Relaxed structures from a DFT study of interstitial Ta in InAl7N8 (Cm)

They can include metastable forms and reference structures, such as a clean host or a free molecule. Learned potentials proposed many of the starting structures, and made any amorphous part.

A periodic cell (Al28In4N32Ta, charge +3, net moment 2 μB), relaxed in DD-RSH-CAM:
65
Lattice="-5.0701 6.3149 5.4776 5.0701 6.3149 -5.4776 -5.1002 6.3149 -5.4806" pbc="T T T"
Al -0.207 11.224 -8.07
N -0.638 9.472 -7.493
Al -2.587 9.472 -7.289
Al -2.534 12.696 -7.274
N -0.617 12.739 -7.22
N -2.954 6.313 -5.465
N 1.967 6.353 -5.467
N -3.117 9.472 -5.456
In 0.046 9.472 -5.476
N 2.142 9.472 -5.458
N -2.954 12.632 -5.465
In -5.054 12.65 -5.481
Al 0.052 6.336 -5.418
Al -5.071 9.472 -5.42
N -2.755 15.787 -5.374
Al -2.512 7.892 -4.555
Al -2.512 11.052 -4.555
Al -2.292 14.079 -4.559
N -0.638 7.784 -4.496
Al 2.58 7.917 -4.507
N -5.72 7.985 -4.48
N -5.72 10.96 -4.48
N -0.638 11.161 -4.496
N -5.788 14.328 -4.427
N -5.788 17.246 -4.427
Ta -4.202 15.787 -3.921
N -3.183 4.696 -2.76
Al -5.085 7.926 -2.75
N -3.193 7.867 -2.763
Al -5.085 11.019 -2.75
N -3.193 11.078 -2.763
N -3.183 14.248 -2.76
Al 0.056 4.763 -2.665
N 1.968 4.775 -2.662
Al -0.012 7.881 -2.747
N 1.906 7.907 -2.699
Al -0.012 11.064 -2.747
Al -5.276 14.036 -2.593
N -0.691 6.322 -1.951
N -5.721 9.472 -1.974
Al -2.621 9.472 -2.018
N -0.69 12.622 -1.951
N -0.704 9.472 -1.94
N -0.517 3.157 -1.8
Al -2.569 6.324 -1.837
Al -7.615 9.472 -1.82
Al -7.604 12.564 -1.796
Al -2.569 12.62 -1.837
Al -2.395 3.157 -1.742
N -5.686 12.521 -1.742
Al -0.958 9.472 -0.146
N -3.102 6.277 0.01
In -5.055 9.472 -0.021
N -2.845 9.473 -0.028
In -10.124 12.609 -0.004
Al -5.018 6.293 0.059
Al -7.362 11.18 0.919
Al -2.49 4.713 0.971
N -5.532 7.763 1.046
Al -2.617 7.807 1.004
Al -2.617 11.138 1.004
N -5.532 11.181 1.046
N -3.164 4.722 2.779
Al -5.014 7.866 2.813
N -3.102 7.855 2.816

A periodic cell (Al28In4N32Ta, charge +2, net moment 1 μB), relaxed in DD-RSH-CAM:
65
Lattice="-5.0701 6.3149 5.4776 5.0701 6.3149 -5.4776 -5.1002 6.3149 -5.4806" pbc="T T T"
Al -0.163 11.214 -8.097
N -0.631 9.457 -7.512
Al -2.577 9.457 -7.305
Al -2.53 12.672 -7.282
N -0.616 12.72 -7.224
N 1.957 6.341 -5.472
N -3.121 9.457 -5.468
In 0.04 9.457 -5.496
N 2.136 9.457 -5.477
In -5.055 12.647 -5.479
N -2.951 12.614 -5.471
Al 0.047 6.325 -5.426
Al -5.084 9.457 -5.437
N -2.667 15.772 -5.371
Al -2.517 7.88 -4.558
Al -2.517 11.034 -4.558
N -0.643 7.773 -4.503
Al 2.576 7.903 -4.52
N -5.723 7.974 -4.49
N -5.723 10.94 -4.49
N -0.643 11.141 -4.503
Al -2.298 14.067 -4.549
N -5.837 14.263 -4.402
N -5.837 17.28 -4.402
Ta -4.217 15.772 -3.993
N -3.178 4.713 -2.756
Al -5.088 7.909 -2.758
N -3.199 7.856 -2.769
Al -0.017 7.873 -2.752
Al -5.088 11.005 -2.758
Al -0.017 11.041 -2.752
N -3.199 11.058 -2.769
N -3.178 14.201 -2.756
Al 0.044 4.75 -2.663
N 1.946 4.757 -2.66
N 1.906 7.893 -2.704
Al -5.234 14.014 -2.62
N -0.691 6.316 -1.951
N -5.714 9.457 -1.986
Al -2.629 9.457 -2.007
N -0.731 9.457 -1.971
N -0.691 12.598 -1.951
Al -2.438 3.142 -1.789
N -0.543 3.142 -1.811
Al -2.573 6.31 -1.842
Al -7.612 9.457 -1.808
Al -7.6 12.557 -1.804
Al -2.572 12.604 -1.842
N -5.686 12.509 -1.746
Al -0.918 9.457 -0.146
N -3.114 6.257 0.006
In -5.082 9.457 -0.016
N -2.847 9.457 -0.032
In -10.125 12.582 -0.001
N -8.021 12.615 0.006
Al -5.024 6.274 0.052
Al -7.368 11.162 0.929
Al -2.494 4.696 0.957
N -5.53 7.735 1.048
Al -2.622 7.791 1.002
Al -2.622 11.123 1.002
N -5.53 11.179 1.048
N -3.164 4.706 2.774
Al -5.026 7.849 2.815
N -3.124 7.842 2.818

A periodic cell (Al28In4N32Ta, charge +1, net moment 2 μB), relaxed in DD-RSH-CAM:
65
Lattice="-5.0701 6.3149 5.4776 5.0701 6.3149 -5.4776 -5.1002 6.3149 -5.4806" pbc="T T T"
Al -0.077 11.055 -8.272
N -0.781 9.594 -7.401
Al -2.67 15.815 -7.36
Al -2.61 9.579 -7.258
Al -2.578 12.641 -7.338
N -0.616 12.649 -7.338
N -3.236 12.521 -5.593
N -3.398 16.006 -5.614
N -3.05 6.341 -5.467
In -0.027 9.508 -5.491
N 2.065 9.48 -5.469
Al -0.088 6.312 -5.443
N 1.851 6.326 -5.434
N -3.223 9.472 -5.449
Al -2.594 7.911 -4.554
Al -2.728 11.04 -4.572
N -0.716 7.825 -4.515
Al 2.485 7.899 -4.54
N -5.81 8.004 -4.506
N -0.736 11.314 -4.514
Ta -3.2 14.293 -4.543
N -5.805 14.352 -4.481
N -5.867 17.313 -4.504
N -5.768 10.915 -4.436
Al -1.202 13.048 -3.892
N -3.237 4.707 -2.78
Al -0.042 4.771 -2.772
Al -5.155 7.933 -2.767
N -3.246 7.921 -2.759
Al -0.054 7.904 -2.779
N 1.849 4.763 -2.746
N 1.853 7.904 -2.738
Al -5.152 11.039 -2.701
Al -0.019 11.046 -2.73
N -3.242 11.076 -2.732
Al -5.373 14.26 -2.643
N -3.489 14.277 -2.488
N -0.738 6.34 -2.09
N -0.755 12.727 -2.061
Al -2.581 6.306 -1.988
N -5.855 9.468 -1.965
Al -2.605 9.489 -1.861
N -0.688 9.502 -1.908
Al -2.552 3.163 -1.842
N -0.593 3.192 -1.809
Al -7.599 12.605 -1.782
N -5.731 12.592 -1.788
Al -2.781 12.681 -1.788
Al -4.781 6.234 -0.219
N -2.935 6.189 -0.134
In -0.28 6.281 -0.087
In -5.244 9.373 0.025
N -3.026 9.507 -0.048
Al -0.264 9.553 -0.047
In -0.046 12.64 -0.027
Al -0.061 3.167 0.053
Al -2.511 4.688 0.941
Al -2.765 7.895 0.941
Al -7.67 11.072 0.91
Al -2.634 11.052 0.926
N -5.792 11.139 0.976
N -4.774 7.623 1.063
N -3.215 4.791 2.709
N -2.969 7.928 2.919
Al -4.798 8.031 2.92

A periodic cell (Al28In4N32Ta, net moment 1 μB), relaxed in DD-RSH-CAM:
65
Lattice="-5.0701 6.3149 5.4776 5.0701 6.3149 -5.4776 -5.1002 6.3149 -5.4806" pbc="T T T"
Al -0.076 11.061 -8.278
N -0.768 9.602 -7.399
Al -2.676 15.822 -7.363
Al -2.568 12.659 -7.335
N -0.601 12.652 -7.336
Al -2.599 9.599 -7.246
N -3.484 16.049 -5.652
N -3.236 12.537 -5.601
N -3.042 6.346 -5.463
Al -0.075 6.303 -5.453
In -0.008 9.511 -5.492
N 2.086 9.478 -5.489
N 1.86 6.332 -5.45
Al -5.144 9.491 -5.42
N -3.208 9.494 -5.434
Al -2.586 7.92 -4.555
Al 2.497 7.898 -4.552
Al -2.718 11.071 -4.558
Ta -3.159 14.32 -4.557
N -0.707 7.827 -4.528
N -5.798 8.006 -4.505
N -0.728 11.301 -4.516
N -5.821 14.355 -4.483
N -5.896 17.32 -4.494
N -5.752 10.926 -4.435
Al -1.172 13.051 -3.883
N -3.235 4.707 -2.793
Al -0.033 4.776 -2.79
Al -5.151 7.948 -2.754
N -3.243 7.918 -2.767
Al -0.058 7.91 -2.787
N 1.851 7.911 -2.754
N 1.856 4.778 -2.741
Al -5.149 11.033 -2.683
Al -0.018 11.04 -2.726
N -3.247 11.073 -2.726
Al -5.369 14.268 -2.66
N -3.482 14.283 -2.508
N -0.727 6.343 -2.095
Al -2.571 6.302 -2.006
N -5.856 9.477 -1.966
N -0.746 12.719 -2.039
Al -2.528 3.16 -1.873
N -0.714 9.498 -1.922
N -0.566 3.197 -1.8
Al -2.643 9.486 -1.833
Al -7.591 12.61 -1.779
N -5.724 12.603 -1.795
Al -2.77 12.685 -1.813
Al -4.754 6.221 -0.213
N -2.909 6.166 -0.166
In -0.271 6.302 -0.081
Al -0.307 9.556 -0.05
N -3.065 9.491 -0.04
In -0.04 12.629 -0.013
In -5.6 9.2 0.138
Al -2.494 4.687 0.929
Al -2.782 7.906 0.94
Al -2.672 11.03 0.909
Al -7.664 11.058 0.896
N -5.777 11.155 0.964
N -4.679 7.532 1.123
N -3.212 4.8 2.693
Al -4.769 8.02 2.941
N -2.941 7.947 2.957

A periodic cell (Al28In4N32Ta, charge -1, net moment 2 μB), relaxed in DD-RSH-CAM:
65
Lattice="-5.0701 6.3149 5.4776 5.0701 6.3149 -5.4776 -5.1002 6.3149 -5.4806" pbc="T T T"
Al -0.074 11.054 -8.282
N -0.782 9.607 -7.399
Al -2.564 12.649 -7.39
N -0.595 12.649 -7.354
Al -2.69 15.817 -7.359
Al -2.61 9.61 -7.24
N -3.201 12.497 -5.704
N -3.493 16.068 -5.661
Al -0.064 6.301 -5.461
N 1.868 6.329 -5.48
N -3.038 6.354 -5.458
In -0.004 9.51 -5.499
N 2.093 9.502 -5.464
Al -5.133 9.499 -5.415
N -3.205 9.507 -5.421
Al -2.583 7.93 -4.555
Al 2.498 7.9 -4.577
N -0.703 7.824 -4.531
N -5.793 8.008 -4.51
Al -2.739 11.13 -4.536
N -0.717 11.29 -4.509
Ta -3.147 14.295 -4.506
N -5.851 14.36 -4.474
N -5.895 17.308 -4.499
N -5.748 10.935 -4.434
Al -1.188 13.032 -3.873
N -3.231 4.724 -2.793
Al -0.029 4.78 -2.792
N 1.855 4.766 -2.781
Al -5.149 7.948 -2.758
N -3.242 7.908 -2.768
Al -0.056 7.904 -2.788
N 1.851 7.914 -2.782
Al -5.153 11.023 -2.677
N -3.271 11.012 -2.696
Al -0.014 11.036 -2.717
Al -5.352 14.268 -2.657
N -3.494 14.367 -2.419
N -0.722 6.342 -2.08
Al -2.566 6.306 -1.997
N -5.874 9.466 -1.964
N -0.73 12.711 -2.027
N -0.713 9.485 -1.919
Al -2.795 12.699 -1.897
Al -2.523 3.195 -1.845
N -0.562 3.207 -1.794
Al -2.646 9.467 -1.823
Al -7.595 12.618 -1.774
N -5.729 12.6 -1.796
Al -4.767 6.214 -0.21
N -2.919 6.167 -0.168
In -0.207 6.317 -0.064
N -3.085 9.472 -0.037
Al -0.275 9.541 -0.048
In -0.038 12.62 -0.013
In -5.618 9.185 0.149
Al -2.488 4.707 0.937
Al -2.785 7.898 0.948
Al -2.673 11.021 0.879
Al -7.666 11.059 0.892
N -5.777 11.159 0.963
N -4.683 7.513 1.133
N -3.206 4.806 2.698
Al -4.784 8.012 2.944
N -2.956 7.953 2.971

A periodic cell (Al28In4N32Ta, charge -2, net moment 1 μB), relaxed in DD-RSH-CAM:
65
Lattice="-5.0701 6.3149 5.4776 5.0701 6.3149 -5.4776 -5.1002 6.3149 -5.4806" pbc="T T T"
Al -0.077 11.06 -8.281
N -0.798 9.618 -7.398
Al -2.557 12.662 -7.361
N -0.592 12.654 -7.358
Al -2.689 15.808 -7.354
Al -2.622 9.62 -7.227
N -3.229 12.456 -5.704
N -3.53 16.087 -5.678
N 1.874 6.322 -5.477
In 0.023 9.517 -5.518
N 2.118 9.496 -5.493
N -3.025 6.337 -5.442
Al -5.124 9.509 -5.403
N -3.196 9.498 -5.402
Al -2.57 7.922 -4.554
Al 2.506 7.901 -4.586
N -0.689 7.828 -4.547
N -5.785 8.006 -4.51
Al -2.729 11.133 -4.535
N -0.714 11.301 -4.518
N -5.841 14.354 -4.466
Ta -3.158 14.351 -4.479
N -5.896 17.317 -4.493
N -5.751 10.939 -4.423
Al -1.201 13.08 -3.896
N -3.244 4.728 -2.783
Al -0.017 4.785 -2.795
N 1.862 4.776 -2.781
N -3.237 7.906 -2.768
Al -0.054 7.911 -2.801
N 1.851 7.913 -2.788
Al -5.146 7.952 -2.756
Al -5.155 11.022 -2.672
N -3.271 11.014 -2.696
Al -0.019 11.052 -2.732
Al -5.383 14.263 -2.642
N -3.564 14.336 -2.361
N -0.725 6.351 -2.09
Al -2.568 6.3 -1.995
N -5.865 9.47 -1.967
N -0.724 12.717 -2.025
Al -2.489 3.144 -1.938
N -0.716 9.491 -1.942
Al -2.793 12.702 -1.901
N -0.525 3.228 -1.769
Al -2.643 9.467 -1.83
Al -7.606 12.606 -1.766
N -5.749 12.585 -1.792
Al -4.774 6.232 -0.206
N -2.92 6.171 -0.167
In -0.202 6.314 -0.069
Al -0.308 9.543 -0.053
N -3.02 9.469 -0.041
Al -5.129 12.607 0.01
In -0.026 12.617 -0.013
In -5.733 9.122 0.172
Al -2.484 4.699 0.925
Al -7.655 11.023 0.914
Al -2.67 11.021 0.883
Al -2.777 7.903 0.95
N -5.756 11.144 0.954
N -4.653 7.528 1.138
N -3.21 4.803 2.687
Al -4.791 8.027 2.938
N -2.953 7.954 2.99

A periodic cell (Al28In4N32Ta, charge -3), relaxed in DD-RSH-CAM:
65
Lattice="-5.0701 6.3149 5.4776 5.0701 6.3149 -5.4776 -5.1002 6.3149 -5.4806" pbc="T T T"
In -0.04 12.617 -10.933
Al -0.091 11.046 -8.229
Al -2.491 12.561 -7.433
N -0.872 9.61 -7.337
N -0.544 12.649 -7.323
Al -2.706 15.764 -7.261
Al -2.719 9.581 -7.217
N -2.798 11.945 -5.806
N -3.663 16.228 -5.667
Al -0.012 6.343 -5.456
N 1.895 6.351 -5.505
In 0.077 9.445 -5.505
N -3.006 6.317 -5.414
N -3.222 9.296 -5.376
Al -5.115 9.483 -5.386
N 2.178 9.525 -5.415
In -4.798 12.783 -5.39
Al -1.807 13.197 -4.764
Al 2.537 7.894 -4.55
Al -2.543 7.834 -4.49
N -0.662 7.808 -4.467
Al -2.547 10.787 -4.497
N -5.639 11.015 -4.459
N -0.631 11.162 -4.476
N -5.769 8.008 -4.442
N -5.937 14.429 -4.383
N -5.949 17.362 -4.425
Ta -3.321 14.905 -4.233
N 1.828 4.734 -2.822
N 1.88 7.872 -2.755
N -3.234 4.8 -2.662
Al -0.014 4.797 -2.711
Al -5.112 7.942 -2.698
N -3.193 7.892 -2.699
Al -0.026 7.894 -2.712
N -3.229 11.02 -2.72
Al -5.126 11.05 -2.684
Al -0.022 11.094 -2.718
Al -5.463 14.288 -2.592
N -3.606 14.399 -2.259
Al -2.666 12.756 -2.007
N -0.627 6.352 -1.89
N -5.851 9.495 -1.947
N -0.727 9.495 -1.91
N -0.736 12.647 -1.928
Al -2.464 3.232 -1.797
N -0.538 3.187 -1.764
Al -2.482 6.34 -1.829
Al -2.634 9.481 -1.812
Al -7.658 12.609 -1.765
N -5.773 12.606 -1.77
Al -4.729 6.095 -0.125
N -2.911 6.2 -0.041
N -3.066 9.484 -0.031
Al -0.456 9.585 -0.016
In -5.64 9.313 0.175
Al -2.707 11.055 0.881
Al -2.386 4.743 0.989
N -4.98 7.495 0.967
Al -2.807 7.897 0.971
Al -7.595 11.104 1.015
N -5.707 11.264 1.035
N -3.178 4.776 2.728
Al -5.072 7.866 2.774
N -3.144 7.905 2.907

A periodic cell (Al28In4N32Ta, charge +3), relaxed in DD-RSH-CAM:
65
Lattice="-5.0701 6.3149 5.4776 5.0701 6.3149 -5.4776 -5.1002 6.3149 -5.4806" pbc="T T T"
Al -0.173 11.2 -8.074
N -0.636 9.457 -7.495
Al -2.577 9.457 -7.296
Al -2.527 12.673 -7.279
N -0.613 12.718 -7.219
N -2.958 6.304 -5.47
N 1.966 6.333 -5.469
N -3.13 9.457 -5.468
In 0.035 9.457 -5.48
N 2.132 9.457 -5.481
In -5.061 12.631 -5.479
N -2.958 12.61 -5.471
Al 0.054 6.323 -5.424
Al -5.092 9.457 -5.435
N -2.751 15.772 -5.375
Al -2.522 7.889 -4.561
Al -2.522 11.025 -4.561
N -0.647 7.763 -4.501
Al 2.572 7.904 -4.523
N -5.73 7.975 -4.483
N -5.73 10.938 -4.483
N -0.647 11.151 -4.501
Al -2.272 14 -4.507
N -5.781 14.296 -4.396
N -5.782 17.247 -4.396
Ta -4.161 15.772 -4.103
N -3.22 4.688 -2.779
Al -5.092 7.907 -2.754
N -3.203 7.855 -2.769
Al -0.024 7.866 -2.752
Al -5.093 11.007 -2.754
Al -0.024 11.048 -2.752
N -3.204 11.059 -2.769
N -3.22 14.226 -2.78
Al 0.057 4.743 -2.66
N 1.962 4.758 -2.663
N 1.901 7.889 -2.704
Al -5.243 14.028 -2.596
N -0.703 6.303 -1.954
N -5.727 9.457 -1.973
Al -2.626 9.457 -2.022
N -0.729 9.457 -1.97
N -0.703 12.61 -1.955
Al -7.614 9.457 -1.86
Al -2.443 3.142 -1.792
N -0.546 3.142 -1.814
Al -2.585 6.318 -1.836
Al -7.597 12.556 -1.802
Al -2.585 12.596 -1.836
N -5.683 12.511 -1.741
Al -0.941 9.457 -0.157
N -3.104 6.266 0.009
In -5.046 9.457 -0.023
N -2.838 9.457 -0.03
In -10.131 12.597 -0.002
Al -5.016 6.276 0.053
Al -2.498 4.695 0.955
N -5.527 7.748 1.046
Al -2.602 7.795 1.008
Al -2.602 11.12 1.008
Al -7.342 11.229 0.971
N -5.527 11.166 1.046
N -3.169 4.71 2.774
N -3.108 7.841 2.814
Al -5.013 7.856 2.817

A periodic cell (Al28In4N32Ta, charge -3, net moment 2 μB), relaxed in DD-RSH-CAM:
65
Lattice="-5.0701 6.3149 5.4776 5.0701 6.3149 -5.4776 -5.1002 6.3149 -5.4806" pbc="T T T"
In -0.039 12.606 -10.928
Al -0.091 11.029 -8.247
Al -2.5 12.585 -7.396
N -0.866 9.602 -7.345
N -0.549 12.641 -7.331
Al -2.702 15.819 -7.304
Al -2.708 9.553 -7.241
N -2.857 12.118 -5.719
N -3.575 16.283 -5.701
Al -0.022 6.33 -5.453
N 1.89 6.334 -5.472
In 0.062 9.464 -5.504
N -3.009 6.358 -5.416
N -3.226 9.342 -5.398
Al -5.132 9.482 -5.401
N 2.162 9.534 -5.398
In -4.908 12.793 -5.404
Al -1.644 13.109 -4.574
N -0.661 7.82 -4.473
Al -2.545 7.866 -4.498
Al 2.526 7.893 -4.545
N -5.776 8.005 -4.456
Al -2.629 10.832 -4.496
N -5.645 11.004 -4.459
N -0.685 11.211 -4.487
N -5.943 14.431 -4.383
N -5.934 17.326 -4.446
Ta -3.28 14.796 -4.241
N 1.836 4.741 -2.789
N -3.238 4.771 -2.7
Al -0.023 4.785 -2.73
Al -5.119 7.944 -2.713
N -3.2 7.897 -2.71
Al -0.024 7.898 -2.715
N 1.883 7.887 -2.738
Al -5.129 11.046 -2.68
N -3.237 11.009 -2.701
Al -0.035 11.1 -2.72
Al -5.411 14.272 -2.594
N -3.593 14.398 -2.183
N -5.859 9.49 -1.962
Al -2.682 12.754 -1.973
Al -2.487 6.323 -1.882
N -0.639 6.344 -1.929
N -0.725 9.493 -1.906
N -0.739 12.649 -1.923
Al -2.485 3.211 -1.8
N -0.552 3.181 -1.774
Al -2.636 9.474 -1.789
Al -7.654 12.616 -1.761
N -5.775 12.596 -1.772
Al -4.701 6.107 -0.169
N -2.891 6.194 -0.084
N -3.131 9.477 -0.02
Al -0.323 9.569 -0.034
In -5.652 9.27 0.165
Al -2.697 11.03 0.892
Al -2.389 4.75 0.975
N -4.901 7.469 1.002
Al -2.825 7.896 0.969
Al -7.623 11.087 0.957
N -5.735 11.236 1.019
N -3.193 4.806 2.695
Al -5.041 7.87 2.809
N -3.135 7.906 2.919

A periodic cell (Al28In4N32Ta, charge +2, net moment 3 μB), relaxed in DD-RSH-CAM:
65
Lattice="-5.0701 6.3149 5.4776 5.0701 6.3149 -5.4776 -5.1002 6.3149 -5.4806" pbc="T T T"
Al -0.173 11.21 -8.076
N -0.651 9.457 -7.503
Al -2.589 9.457 -7.298
Al -2.534 12.678 -7.279
N -0.619 12.724 -7.225
N 1.959 6.342 -5.477
N -3.122 9.457 -5.461
In 0.044 9.457 -5.492
N 2.141 9.457 -5.475
N -2.946 12.624 -5.466
In -5.05 12.654 -5.476
Al 0.048 6.323 -5.424
Al -5.079 9.457 -5.434
N -2.625 15.772 -5.402
Al -2.515 7.874 -4.56
Al -2.515 11.04 -4.56
Al -2.292 14.095 -4.559
N -0.642 7.773 -4.504
Al 2.579 7.9 -4.521
N -5.721 7.97 -4.494
N -5.721 10.944 -4.494
N -0.642 11.141 -4.504
N -5.842 14.278 -4.412
N -5.842 17.266 -4.412
Ta -4.263 15.771 -3.963
N -3.177 4.696 -2.759
N -3.194 7.846 -2.77
Al -5.083 7.905 -2.764
Al -0.016 7.872 -2.753
Al -5.083 11.009 -2.763
Al -0.016 11.042 -2.753
N -3.194 11.068 -2.77
N -3.176 14.218 -2.759
Al 0.046 4.753 -2.659
N 1.946 4.761 -2.653
N 1.905 7.895 -2.71
Al -5.243 14.019 -2.598
N -5.701 9.457 -2.006
Al -2.64 9.457 -2.016
N -0.728 9.457 -1.96
N -0.688 6.319 -1.948
N -0.688 12.595 -1.948
Al -2.418 3.142 -1.78
N -0.533 3.142 -1.808
Al -2.568 6.298 -1.846
Al -7.603 9.457 -1.817
Al -7.604 12.551 -1.802
Al -2.568 12.615 -1.846
N -5.689 12.505 -1.748
Al -0.942 9.457 -0.148
N -3.111 6.257 0.001
In -5.113 9.457 -0.022
N -2.855 9.457 -0.038
In -10.12 12.575 0.001
N -8.016 12.605 0.011
Al -5.022 6.276 0.053
Al -7.362 11.134 0.919
Al -2.491 4.699 0.957
Al -2.638 7.792 1.005
Al -2.639 11.121 1.005
N -5.52 7.731 1.053
N -5.521 11.183 1.053
N -3.165 4.704 2.768
Al -5.024 7.846 2.818
N -3.123 7.839 2.824
